Computed properties of HgBiAsSe (R3m)

HgBiAsSe was derived from HgInAsSe (R3m; itself a constructed crystal) by replacing In by Bi.

How was it computed?
r2SCAN: meta-GGA DFT (VASP), gave the structure
HSE06: hybrid DFT (VASP), at the r2SCAN geometry
PBEsol: plane-wave DFT (VASP), relaxed for itself
PET-OMAD-S: machine-learned potential, relaxed for itself

Computing times, on virtual CPUs of a shared AMD EPYC server
Method | k-points | One run
r2SCAN (VASP) | 10×10×10 | not given
r2SCAN (GPAW) | 10×10×10 | 13 min on 8 CPUs
PBEsol (VASP) | 10×10×10 | not given
r2SCAN+D3(BJ) (GPAW) | 10×10×10 | 22 min on 4 CPUs
rMGGAC (VASP) | 10×10×10 | not given
HSE06 (VASP) | 10×10×10 | not given
MN15 (VASP) | 6×6×6 | not given
PET-OMAD-S | n/a | under 1 s on 1 CPU
One run is the wall time to compute the 4-atom cell from scratch, at fixed geometry with those k-points, plus any analysis of its bands, orbitals and charges, which differs between methods. HSE06 (VASP) takes its exact exchange from every second k-point along each axis.

A machine-learned potential finds that this structure, once disturbed, distorts and gains at least 80 meV per atom. Spin-orbit coupling is left out of the properties listed below, though the crystal holds Bi and Hg.

Where are the atoms?
The crystal is trigonal (R3m). Its primitive cell in fractional coordinates:
a, b, c = 4.253, 4.253, 8.767 Å; α, β, γ = 90°, 104.04°, 120°
As 0.7855 0.8928 0.6783
Se 0.7432 0.3716 0.1147
Bi 0.0084 0.5042 0.5125
Hg 0.0002 0.0001 0.0003

Hg has 1 As at 2.71 and 3 Se at 2.64 Å; Bi has 3 As at 2.82 Å.

What does the calculation predict?
Method | Band gap (eV) | Formation energy (eV/atom) | Volume per atom (Å³) | Highest TO phonon at Γ (cm⁻¹)
r2SCAN | 0.15 | −0.024 | 32.96 | n/a
HSE06 | 0.36 | n/a | n/a | n/a
PBEsol | 0.00 | 0.029 | 32.11 | 203
PET-OMAD-S | n/a | 0.005 | 31.92 | 202

MN15 typically makes a semiconductor's gap 1.1 eV too wide. The hybrid MN15 in the program VASP disagrees on the band gap, giving 1.27 eV.

What is known of its stability?
At 0 K, PBEsol finds no imaginary vibration at the zone centre, though PET-OMAD-S finds it unstable against strain.